Relaxed crystal structures

CoPd8Se8 (P-4), relaxed in r2SCAN:
{"group": "P-4", "cell": {"a": 6.875, "c": 7.071}, "sites": [["Co", "1c", 0.5, 0.5, 0], ["Pd", "1a", 0, 0, 0], ["Pd", "1b", 0, 0, 0.5], ["Pd", "2g", 0, 0.5, 0.7493], ["Pd", "4h", 0.4601, 0.2364, 0.7435], ["Se", "4h", 0.1865, 0.3105, 0.9798], ["Se", "4h", 0.1859, 0.3081, 0.5202]]}

Fe2Pd4SeS3 (Cm), relaxed in r2SCAN:
{"group": "Im", "cell": {"a": 10.149, "b": 5.152, "c": 5.901, "beta": 89.15}, "sites": [["Fe", "4b", 0, 0.2546, 0], ["Pd", "2a", 0.3941, 0, 0.0951], ["Pd", "2a", 0.6335, 0, 0.9051], ["Pd", "2a", 0.8873, 0, 0.3973], ["Pd", "2a", 0.1225, 0, 0.6317], ["Se", "2a", 0.1486, 0, 0.2152], ["S", "2a", 0.8689, 0, 0.7971], ["S", "2a", 0.6449, 0, 0.3073], ["S", "2a", 0.3613, 0, 0.7025]]}

Fe2Pd4SeS3 (Cm), no spin, relaxed in r2SCAN:
{"group": "Im", "cell": {"a": 10.157, "b": 5.02, "c": 5.761, "beta": 89.25}, "sites": [["Fe", "4b", 0, 0.2553, 0], ["Pd", "2a", 0.3932, 0, 0.1006], ["Pd", "2a", 0.6307, 0, 0.8999], ["Pd", "2a", 0.8875, 0, 0.3951], ["Pd", "2a", 0.1226, 0, 0.6342], ["Se", "2a", 0.1462, 0, 0.2087], ["S", "2a", 0.8718, 0, 0.8041], ["S", "2a", 0.6411, 0, 0.3097], ["S", "2a", 0.3647, 0, 0.699]]}

FePd2Se2 (Ibam), relaxed in OFR2:
{"group": "Ibam", "cell": {"a": 5.927, "b": 10.483, "c": 5.066}, "sites": [["Fe", "4a", 0, 0, 0.25], ["Pd", "8j", 0.1187, 0.3881, 0], ["Se", "8j", 0.205, 0.1441, 0]]}
